Relaxed surfaces of BaPt2Pd (Cm)

Miller indices refer to the conventional cell with roughly a = 9.6 Å, b = 5.5 Å, c = 9.7 Å, beta = 109.3°. A slab's termination, or an adsorbate's site, needn't be the most stable one. Unless it was free, the lattice is the bulk crystal's, which may come from another functional.

A (001) slab (12 Ba, 12 Pd and 24 Pt atoms), relaxed in r2SCAN with the first 30 atoms held:
48
Lattice="5.5398 0 0 0 9.6969 0 0 0 33.8915" pbc="T T F"
Ba 0 0.004 12.439
Pd 2.77 1.659 12.364
Ba 2.77 4.852 12.439
Pd 0 6.508 12.364
Pd 0 3.21 12.479
Pd 2.77 8.058 12.479
Pt 0 4.843 14.639
Pt 2.77 9.692 14.639
Pt 1.382 2.418 14.669
Pt 4.157 2.418 14.669
Pt 1.387 7.267 14.669
Pt 4.152 7.267 14.669
Ba 2.77 4.844 16.25
Ba 0 9.692 16.25
Pt 2.77 1.603 16.946
Pt 0 6.452 16.946
Ba 0 3.236 17.666
Ba 2.77 8.085 17.666
Pt 1.385 0.827 19.23
Pt 4.155 0.827 19.23
Pd 2.77 3.247 19.245
Pt 1.385 5.675 19.23
Pt 4.155 5.675 19.23
Pd 0 8.095 19.245
Pd 0 0.053 21.41
Pd 2.77 4.902 21.41
Pd 2.77 1.604 21.525
Ba 0 3.246 21.485
Pd 0 6.452 21.525
Ba 2.77 8.095 21.485
Pt 0 3.129 8.122
Ba 2.77 4.865 8.427
Ba 0 9.644 8.475
Pt 1.408 2.386 10.227
Pt 4.132 2.386 10.227
Pd 0 4.888 10.207
Pt 1.4 7.287 10.204
Pt 4.14 7.287 10.204
Pd 2.77 9.653 10.206
Pt 1.375 0.791 23.701
Pt 4.165 0.791 23.701
Pt 2.77 3.191 23.665
Pt 1.364 5.717 23.678
Pt 4.176 5.717 23.678
Pt 0 8.139 23.662
Ba 2.77 8.117 25.434
Ba 0 3.205 25.491
Pt 2.77 4.866 25.763

A (001) slab (6 Ba, 6 Pd and 12 Pt atoms), relaxed in r2SCAN with the first 12 atoms held:
24
Lattice="5.5398 0 0 -2.7699 4.8484 0 0 0 33.1958" pbc="T T F"
Ba 0 0.004 12.439
Pd 2.77 1.659 12.364
Pd 0 3.21 12.479
Pt 0 4.843 14.639
Pt 1.382 2.418 14.669
Pt 4.157 2.418 14.669
Ba 2.77 4.844 16.25
Pt 2.77 1.603 16.946
Ba 0 3.236 17.666
Pt 1.385 0.827 19.23
Pt 4.155 0.827 19.23
Pd 2.77 3.247 19.245
Pt 0 3.125 8.122
Ba 2.77 4.801 8.293
Pt 1.407 2.391 10.229
Pt 4.132 2.391 10.229
Pd 0 4.842 10.223
Pd 0 0.065 21.432
Pd 2.77 1.597 21.494
Ba 0 3.252 21.475
Pt 1.38 0.814 23.711
Pt 4.16 0.814 23.711
Pt 2.77 3.253 23.668
Ba 0 3.239 25.324

A (20-1) slab (9 Ba, 9 Pd and 18 Pt atoms), relaxed in r2SCAN with the first 14 atoms held:
36
Lattice="5.5398 0 0 -2.7699 9.1872 0 0 0 29.7305" pbc="T T F"
Ba 0 0.012 12.283
Pd 0 6.993 12.674
Ba 2.77 5.441 12.96
Pd 2.77 0.338 13.893
Pt 1.387 2.633 14.29
Pt 4.152 2.633 14.29
Pt 0 5.017 14.694
Pt -1.385 7.401 15.059
Pt 1.385 7.401 15.059
Pd 0 0.496 15.44
Ba 2.77 4.613 16.399
Pt 0 3.027 16.681
Ba 2.77 0.859 17.057
Pd 2.77 7.841 17.448
Ba 0 4.395 8.02
Pd 2.77 6.135 8.086
Pd 2.77 8.673 9.327
Pt 1.361 1.771 9.64
Pt 4.178 1.771 9.64
Pt 2.77 4.095 9.869
Pt -1.359 6.453 10.311
Pt 1.359 6.453 10.311
Pd 0 8.737 10.331
Ba 0 3.769 11.642
Pt 2.77 2.192 11.951
Ba 0 6.288 17.761
Pd 0 1.167 18.646
Pt 1.365 3.509 19.05
Pt 4.175 3.509 19.05
Pt 2.77 5.889 19.574
Pt -1.375 8.23 19.838
Pt 1.375 8.23 19.838
Pd 2.77 1.319 20.194
Pt 2.77 3.8 21.335
Ba 0 5.695 21.416
Ba 0 1.534 21.624

A (110) slab (18 Ba, 18 Pd and 36 Pt atoms), relaxed in r2SCAN with the first 30 atoms held:
72
Lattice="9.5957 0 0 3.222 10.6929 0 0 0 30.0077" pbc="T T F"
Pt 6.686 0.915 12.239
Pt 8.297 6.261 12.239
Ba 9.619 2.951 12.636
Ba 11.23 8.298 12.636
Pt 2.933 5.001 13.029
Pt 4.544 10.347 13.029
Ba 3.617 1.876 13.307
Ba 5.228 7.222 13.307
Pd 8.471 0.361 14.182
Pd 10.082 5.707 14.182
Pd 6.707 2.393 14.611
Pt 7.498 5.067 14.607
Pd 8.318 7.739 14.611
Pt 9.109 10.414 14.607
Pt 4.815 4.454 15.012
Pt 6.426 9.8 15.012
Pt 1.299 1.14 15.393
Pt 2.132 3.805 15.401
Pt 2.91 6.486 15.393
Pt 3.743 9.151 15.401
Pd 9.132 3.153 15.813
Pd 10.743 8.499 15.813
Ba 4.422 1.656 16.708
Ba 6.033 7.003 16.708
Pt 6.698 3.873 16.975
Pt 8.309 9.219 16.975
Ba 8.019 0.563 17.372
Ba 9.63 5.91 17.372
Pt 1.334 2.613 17.765
Pt 2.945 7.959 17.765
Ba 9.513 0.069 8.162
Ba 5.166 4.289 8.348
Ba 7.127 9.511 8.32
Pt 2.857 1.953 8.462
Pt 4.537 7.542 8.462
Pd 10.093 2.873 9.542
Pd 11.658 8.011 9.507
Pt 7.511 2.143 9.902
Pd 8.266 4.804 9.882
Pd 9.953 10.108 9.893
Pt 9.105 7.474 9.951
Pt 4.872 1.468 10.203
Pt 6.457 6.847 10.223
Pt 2.157 0.809 10.721
Pt 2.981 3.518 10.69
Pt 3.785 6.169 10.691
Pt 4.557 8.905 10.72
Pd 10.775 5.493 10.883
Pd 9.111 0.214 11.112
Ba 6.034 4.042 11.946
Ba 7.639 9.396 11.96
Ba 3.627 4.846 18.063
Ba 5.239 10.18 18.061
Pd 10.093 8.634 18.874
Pd 8.433 3.372 19.087
Pt 5.839 2.733 19.32
Pd 6.643 5.38 19.337
Pt 7.468 8.089 19.294
Pd 8.307 10.686 19.285
Pt 3.162 2.077 19.815
Pt 4.748 7.459 19.837
Pt 0.518 1.408 20.062
Pt 1.344 4.101 20.072
Pt 2.107 6.728 20.11
Pt 2.871 9.489 20.084
Pd 7.561 0.879 20.504
Pd 9.118 5.984 20.485
Pt 5.082 1.382 21.536
Pt 6.768 6.96 21.552
Ba 4.413 4.607 21.667
Ba 5.697 10.07 21.712
Ba 9.731 8.819 21.832

A (10-1) slab (9 Ba, 9 Pd and 18 Pt atoms), relaxed in r2SCAN with the first 12 atoms held:
36
Lattice="5.5398 0 0 0 11.1124 0 0 0 27.1542" pbc="T T F"
Ba 2.77 10.834 11.847
Pd 2.77 4.617 12.264
Pt 2.77 7.436 12.297
Pt 1.385 2.394 12.9
Pt 4.155 2.394 12.9
Pt 0 0.083 13.595
Ba 0 5.64 13.567
Pt 1.387 8.869 14.254
Pt 4.152 8.869 14.254
Pd 2.77 3.816 14.868
Pd 2.77 6.627 14.881
Ba 2.77 0.451 15.307
Ba 0 7.881 7.819
Pd 0 1.829 8.503
Pt 0 4.611 8.518
Pt 1.39 10.617 9.023
Pt 4.15 10.617 9.023
Ba 2.77 2.939 9.404
Pt 2.77 8.367 9.619
Pt 1.401 6.092 10.298
Pt 4.138 6.092 10.298
Pd 0 0.997 10.984
Pd 0 3.823 11.019
Ba 0 8.763 11.341
Ba 0 2.549 15.802
Pd 0 7.42 16.186
Pt 0 10.25 16.159
Pt 1.406 5.179 16.902
Pt 4.134 5.179 16.902
Pt 2.77 2.9 17.573
Ba 2.77 8.346 17.672
Pt 1.391 0.622 18.096
Pt 4.149 0.622 18.096
Pd 0 9.429 18.629
Pd 0 6.642 18.714
Ba 0 3.322 19.319
